Relaxed surfaces of Pt2InGa (Pmmn)

Miller indices refer to the conventional cell with roughly a = 4.0 Å, b = 5.6 Å, c = 6.8 Å. A slab's termination, or an adsorbate's site, needn't be the most stable one. Unless it was free, the lattice is the bulk crystal's, which may come from another functional.

A (001) slab (4 Ga, 4 In and 8 Pt atoms), relaxed in RPBE:
16
Lattice="4.0017 0 0 0 5.6253 0 0 0 27.1379" pbc="T T F"
In 1 1.406 7.438
Pt 3.001 2.847 8.593
Pt 3.001 5.591 8.593
Ga 1 4.219 9.45
Ga 3.001 1.406 10.722
Pt 1 0.01 11.649
Pt 1 2.802 11.649
In 3.001 4.219 13.032
In 1 1.406 14.106
Pt 3.001 2.823 15.489
Pt 3.001 5.615 15.489
Ga 1 4.219 16.416
Ga 3.001 1.406 17.688
Pt 1 0.034 18.545
Pt 1 2.779 18.545
In 3.001 4.219 19.7

A (001) slab with O added as an adsorbate (8 Ga, 8 In, 1 O and 16 Pt atoms), relaxed in RPBE with the first 24 atoms held:
33
Lattice="4.0017 5.6253 0 -4.0017 5.6253 0 0 0 27.1379" pbc="T T F"
In 1 1.406 6.188
In 1 7.032 6.188
Pt -1 2.847 7.343
Pt -1 5.591 7.343
Pt 3.001 5.591 7.343
Pt -1 8.472 7.343
Ga -3.001 4.219 8.2
Ga 1 4.219 8.2
Ga -1 1.406 9.472
Ga -1 7.032 9.472
Pt 1 2.802 10.399
Pt -3.001 5.636 10.399
Pt 1 5.636 10.399
Pt 1 8.428 10.399
In -1 4.219 11.782
In 3.001 4.219 11.782
In 1 1.406 12.856
In 1 7.032 12.856
Pt -1 2.823 14.239
Pt -1 5.615 14.239
Pt 3.001 5.615 14.239
Pt -1 8.448 14.239
Ga -3.001 4.219 15.166
Ga 1 4.219 15.166
Ga -1 1.406 16.487
Ga -1 7.032 16.487
Pt 1 2.753 17.132
Pt 1 5.685 17.132
Pt -3.001 5.587 17.427
Pt 1 8.476 17.427
In -0.772 4.219 18.737
In 2.773 4.219 18.737
O 1 4.219 19.902

A (001) slab with O added as an adsorbate (8 Ga, 8 In, 1 O and 16 Pt atoms), relaxed in RPBE with the first 24 atoms held:
33
Lattice="4.0017 5.6253 0 -4.0017 5.6253 0 0 0 27.1379" pbc="T T F"
In 1 1.406 6.188
In 1 7.032 6.188
Pt -1 2.847 7.343
Pt -1 5.591 7.343
Pt 3.001 5.591 7.343
Pt -1 8.472 7.343
Ga -3.001 4.219 8.2
Ga 1 4.219 8.2
Ga -1 1.406 9.472
Ga -1 7.032 9.472
Pt 1 2.802 10.399
Pt -3.001 5.636 10.399
Pt 1 5.636 10.399
Pt 1 8.428 10.399
In -1 4.219 11.782
In 3.001 4.219 11.782
In 1 1.406 12.856
In 1 7.032 12.856
Pt -1 2.823 14.239
Pt -1 5.615 14.239
Pt 3.001 5.615 14.239
Pt -1 8.448 14.239
Ga -3.001 4.219 15.166
Ga 1 4.219 15.166
Ga -1 6.93 16.44
Ga -1 1.724 16.527
Pt -3.146 5.686 17.239
Pt 1.145 5.686 17.239
Pt 1.154 2.863 17.324
Pt 0.846 8.489 17.324
In -1 4.319 18.224
O -1 8.475 18.567
In 3.001 4.902 19.196

A (001) slab (8 Ga, 8 In and 16 Pt atoms), relaxed in RPBE with the first 24 atoms held:
32
Lattice="4.0017 5.6253 0 -4.0017 5.6253 0 0 0 27.1379" pbc="T T F"
In 1 1.406 6.188
In 1 7.032 6.188
Pt -1 2.847 7.343
Pt -1 5.591 7.343
Pt 3.001 5.591 7.343
Pt -1 8.472 7.343
Ga -3.001 4.219 8.2
Ga 1 4.219 8.2
Ga -1 1.406 9.472
Ga -1 7.032 9.472
Pt 1 2.802 10.399
Pt -3.001 5.636 10.399
Pt 1 5.636 10.399
Pt 1 8.428 10.399
In -1 4.219 11.782
In 3.001 4.219 11.782
In 1 1.406 12.856
In 1 7.032 12.856
Pt -1 2.823 14.239
Pt -1 5.615 14.239
Pt 3.001 5.615 14.239
Pt -1 8.448 14.239
Ga -3.001 4.219 15.166
Ga 1 4.219 15.166
Ga -1 1.406 16.438
Ga -1 7.032 16.438
Pt 1 2.783 17.292
Pt -3.001 5.654 17.298
Pt 1 5.655 17.292
Pt 1 8.409 17.298
In -0.998 4.219 18.473
In 2.999 4.219 18.473

A (001) slab with OH added as an adsorbate (8 Ga, 1 H, 8 In, 1 O and 16 Pt atoms), relaxed in RPBE with the first 24 atoms held:
34
Lattice="4.0017 5.6253 0 -4.0017 5.6253 0 0 0 27.1379" pbc="T T F"
In 1 1.406 6.188
In 1 7.032 6.188
Pt -1 2.847 7.343
Pt -1 5.591 7.343
Pt 3.001 5.591 7.343
Pt -1 8.472 7.343
Ga -3.001 4.219 8.2
Ga 1 4.219 8.2
Ga -1 1.406 9.472
Ga -1 7.032 9.472
Pt 1 2.802 10.399
Pt -3.001 5.636 10.399
Pt 1 5.636 10.399
Pt 1 8.428 10.399
In -1 4.219 11.782
In 3.001 4.219 11.782
In 1 1.406 12.856
In 1 7.032 12.856
Pt -1 2.823 14.239
Pt -1 5.615 14.239
Pt 3.001 5.615 14.239
Pt -1 8.448 14.239
Ga -3.001 4.219 15.166
Ga 1 4.219 15.166
Ga -0.998 1.484 16.456
Ga -0.998 6.953 16.457
Pt 1.089 2.795 17.271
Pt -3.087 5.64 17.287
Pt 1.09 5.643 17.272
Pt 0.915 8.423 17.287
In -0.99 4.22 18.332
In 2.994 4.219 18.734
O 2.734 4.21 20.76
H -0.429 9.795 21.247

A (001) slab with OH added as an adsorbate (8 Ga, 1 H, 8 In, 1 O and 16 Pt atoms), relaxed in RPBE with the first 24 atoms held:
34
Lattice="4.0017 5.6253 0 -4.0017 5.6253 0 0 0 27.1379" pbc="T T F"
In 1 1.406 6.188
In 1 7.032 6.188
Pt -1 2.847 7.343
Pt -1 5.591 7.343
Pt 3.001 5.591 7.343
Pt -1 8.472 7.343
Ga -3.001 4.219 8.2
Ga 1 4.219 8.2
Ga -1 1.406 9.472
Ga -1 7.032 9.472
Pt 1 2.802 10.399
Pt -3.001 5.636 10.399
Pt 1 5.636 10.399
Pt 1 8.428 10.399
In -1 4.219 11.782
In 3.001 4.219 11.782
In 1 1.406 12.856
In 1 7.032 12.856
Pt -1 2.823 14.239
Pt -1 5.615 14.239
Pt 3.001 5.615 14.239
Pt -1 8.448 14.239
Ga -3.001 4.219 15.166
Ga 1 4.219 15.166
Ga -0.998 1.406 16.47
Ga -1.003 7.032 16.47
Pt 1 2.766 17.174
Pt 1 5.677 17.173
Pt -3.001 5.611 17.39
Pt 1 8.454 17.388
In -0.831 4.22 18.631
In 2.832 4.22 18.631
O 1 4.219 20.118
H 1 3.813 21.004
